Relaxed surfaces of Y2PdPb6 (Fm-3m)

Miller indices refer to the conventional cell with roughly a = 9.9 Å. A slab's termination, or an adsorbate's site, needn't be the most stable one. Unless it was free, the lattice is the bulk crystal's, which may come from another functional.

A (210) slab (30 Pb, 5 Pd and 10 Y atoms), relaxed in r2SCAN with the first 15 atoms held:
45
Lattice="10.1207 0 0 -5.0603 11.3153 0 0 0 26.7654" pbc="T T F"
Pb 0 7.846 11.27
Pb 5.06 4.376 12.176
Pb 0 4.676 12.326
Y -2.53 10.184 12.251
Y 2.53 10.184 12.251
Pb 5.06 1.207 13.233
Pb -2.362 6.789 13.383
Pb 2.362 6.789 13.383
Pd 5.06 6.789 13.383
Pb 0 1.056 13.533
Pb 0 8.902 14.439
Y 2.53 3.395 14.514
Y 7.591 3.395 14.514
Pb 5.06 9.202 14.589
Pb 0 5.733 15.496
Pb -0.047 6.453 8.338
Pb 1.901 3.482 8.478
Pb 6.66 0.832 8.969
Pb 5.041 3.758 8.987
Pb 2.139 8.936 9.017
Y 3.309 0.703 9.051
Pb -2.3 8.912 9.092
Pd -0.566 4.13 9.742
Pb 0.025 0.038 10.084
Y 7.291 5.845 10.363
Y 2.743 5.887 10.489
Pd -0.011 10.529 10.711
Pb 5.01 8.209 10.784
Pb 7.842 2.429 11.303
Pb 2.296 2.333 11.485
Pb -2.296 11.245 15.28
Pb 2.278 11.15 15.462
Pb 5.11 5.369 15.982
Pd 0.011 3.049 16.055
Y -2.743 7.691 16.276
Y 2.83 7.734 16.403
Pb 5.036 2.225 16.681
Pd 0.566 9.448 17.023
Y 1.751 1.56 17.715
Pb 7.982 4.642 17.748
Pb 2.3 4.666 17.673
Pb 8.521 1.431 17.797
Pb 5.08 9.821 17.779
Pb -1.901 10.097 18.288
Pb 0.047 7.125 18.428

A (311) slab (48 Pb, 8 Pd and 16 Y atoms), relaxed in r2SCAN with the first 26 atoms held:
72
Lattice="12.3953 0 0 4.1318 13.7035 0 0 0 27.5566" pbc="T T F"
Pb 9.365 0.914 12.126
Pb 11.431 7.765 12.126
Pb 3.167 0.79 12.328
Pb 4.269 4.443 12.328
Y 10.329 4.36 12.278
Pb 5.233 7.641 12.328
Y 12.395 11.212 12.278
Pb 6.335 11.295 12.328
Y 0 0 13.804
Pb 7.162 3.571 13.753
Pb 8.126 6.769 13.753
Y 2.066 6.852 13.804
Pb 9.228 10.422 13.753
Pb 10.192 13.621 13.753
Pb 13.36 3.447 13.955
Pb 15.426 10.298 13.955
Pd 8.264 1.246 14.567
Pd 10.329 8.098 14.567
Pb 5.233 5.897 15.178
Pb 7.299 12.748 15.178
Y 4.132 2.492 15.329
Y 6.198 9.343 15.329
Pb 10.466 2.574 15.38
Pb 11.431 5.773 15.38
Pb 12.532 9.426 15.38
Pb 13.497 12.624 15.38
Pb 8.42 1.756 7.685
Pb 5.259 0.474 7.906
Pb 15.148 13.306 8.008
Pb 13.441 7.188 8.336
Pd 9.788 11.499 8.309
Pb 5.936 3.617 8.443
Y 14.627 10.281 8.746
Pb 6.132 8.098 9.05
Pb 11.395 9.488 9.258
Pb 12.184 12.754 9.332
Pb 10.519 6.23 9.359
Pb 11.214 2.352 9.548
Pb 3.047 2.583 9.535
Y 3.801 5.962 9.701
Y 5.487 13.392 9.95
Pd 8.534 3.045 10.236
Pd 4.646 9.958 10.385
Pb 7.427 5.565 10.677
Pb 9.164 12.252 10.806
Pb 13.302 5.041 10.896
Y 8.559 8.947 11.034
Y 6.182 1.742 11.225
Pb 14.583 8.515 11.196
Pb 15.317 12.127 11.169
Pd 12.853 1.84 11.708
Y 10.425 11.911 16.347
Y 8.329 4.853 16.353
Pb 1.071 1.527 16.837
Pb 2.102 5.032 16.902
Pb 3.403 8.16 16.938
Pb 6.662 1.718 16.983
Pb 8.928 8.514 16.971
Pb 4.61 11.857 17.032
Pd 6.504 7.035 17.406
Pd 7.716 11.079 17.404
Y 9.692 0.842 17.825
Y 11.835 7.623 17.801
Pb 3.901 0.019 18.347
Pb 5.281 4.659 18.33
Pb 12.889 10.852 18.448
Pb 10.982 4.276 18.467
Y 6.263 9.309 18.8
Pb 8.467 6.434 19.441
Pb 8.063 3.197 19.495
Pb 9.68 10.498 19.46
Pb 11.181 13.402 19.494

A (111) slab (18 Pb, 3 Pd and 6 Y atoms), relaxed in r2SCAN with the first 9 atoms held:
27
Lattice="7.1564 0 0 -3.5782 6.1976 0 0 0 30.1018" pbc="T T F"
Pb 1.67 0.964 13.493
Pb 5.486 0.964 13.493
Pb 3.578 4.269 13.493
Y 0 4.132 13.59
Pd 3.578 2.066 15.051
Y 0 0 16.512
Pb -1.67 3.167 16.609
Pb 1.67 3.167 16.609
Pb 0 6.061 16.609
Pb 3.578 0.28 7.507
Pb 2.031 2.959 7.507
Pb 5.125 2.959 7.507
Y 0 0 8.416
Pd 0 4.132 8.852
Pb 0 2.129 10.799
Pb -1.735 5.133 10.799
Pb 1.735 5.133 10.799
Y 3.578 2.066 10.862
Y 3.578 2.066 19.24
Pb 0 2.003 19.302
Pb -1.843 5.196 19.302
Pb 1.843 5.196 19.302
Pd 0 0 21.249
Y 0 4.132 21.685
Pb 2.031 1.173 22.595
Pb 5.125 1.173 22.595
Pb 3.578 3.852 22.595

A (331) slab (60 Pb, 10 Pd and 20 Y atoms), relaxed in r2SCAN with the first 36 atoms held:
90
Lattice="14.3128 0 0 3.5782 15.597 0 0 0 26.9092" pbc="T T F"
Y 3.578 13.955 11.713
Y 10.735 13.955 11.713
Pb 7.156 14.119 11.675
Pb 14.313 14.119 11.675
Pb 1.67 6.184 11.829
Pb 5.486 6.184 11.829
Pb 8.827 6.184 11.829
Pb 12.642 6.184 11.829
Pd 7.156 11.493 12.294
Pd 14.313 11.493 12.294
Pb 1.908 1.204 12.759
Pb 5.249 1.204 12.759
Pb 9.064 1.204 12.759
Pb 12.405 1.204 12.759
Pb 7.156 8.866 12.913
Pb 14.313 8.866 12.913
Y 3.578 9.03 12.874
Y 10.735 9.03 12.874
Y 3.578 4.104 14.035
Y 10.735 4.104 14.035
Pb 7.156 4.268 13.997
Pb 14.313 4.268 13.997
Pb 5.249 11.93 14.151
Pb 9.064 11.93 14.151
Pb 12.405 11.93 14.151
Pb 16.221 11.93 14.151
Pd 7.156 1.642 14.616
Pd 14.313 1.642 14.616
Pb 1.67 6.95 15.08
Pb 5.486 6.95 15.08
Pb 8.827 6.95 15.08
Pb 12.642 6.95 15.08
Pb 3.578 14.613 15.235
Pb 10.735 14.613 15.235
Y 7.156 14.776 15.196
Y 14.313 14.776 15.196
Pb 3.094 11.776 7.564
Pb 5.51 9.91 7.855
Pb 10.395 9.529 8.419
Pb 11.257 13.147 8.479
Pb 9.063 5.509 8.591
Pb 5.632 5.706 8.688
Pb 2.524 6.538 8.737
Pb 12.423 5.452 8.754
Y 5.702 13.437 8.856
Pd 17.168 14.044 9.127
Y 14.741 12.29 9.237
Pb 8.245 11.608 9.366
Pb 8.817 0.475 9.502
Pb 1.32 0.853 9.496
Pb 12.421 0.887 9.51
Pb 5.514 0.489 9.602
Pb 16.302 9.555 9.656
Y 7.533 8.404 9.886
Y 13.314 8.554 9.866
Pd 4.477 8.213 10.053
Pd 10.626 7.46 10.175
Pb 3.741 3.485 10.5
Pb 10.664 3.495 10.592
Pb 4.789 11.026 10.699
Pb 11.914 11.192 10.752
Y 7.197 3.326 10.943
Y 14.32 3.411 10.932
Y 7.149 9.723 15.977
Y 14.272 9.808 15.967
Pb 9.555 1.943 16.158
Pb 2.367 2.109 16.21
Pb 10.805 9.639 16.317
Pb 3.415 9.649 16.409
Pd 10.843 5.674 16.734
Pd 2.68 4.922 16.856
Y 8.155 4.58 17.043
Y 13.937 4.731 17.023
Pb 5.168 3.579 17.253
Pb 15.955 12.645 17.308
Pb 9.048 12.248 17.399
Pb 5.836 12.282 17.413
Pb 12.652 12.66 17.408
Pb 13.224 1.526 17.543
Y 6.728 0.845 17.672
Pd 7.879 14.687 17.782
Y 5.033 15.294 18.053
Pb 4.633 6.597 18.172
Pb 15.838 7.428 18.221
Pb 9.046 7.683 18.155
Pb 12.406 7.625 18.318
Pb 13.79 15.584 18.43
Pb 11.074 3.605 18.491
Pb 1.647 3.225 19.054
Pb 4.062 1.358 19.345
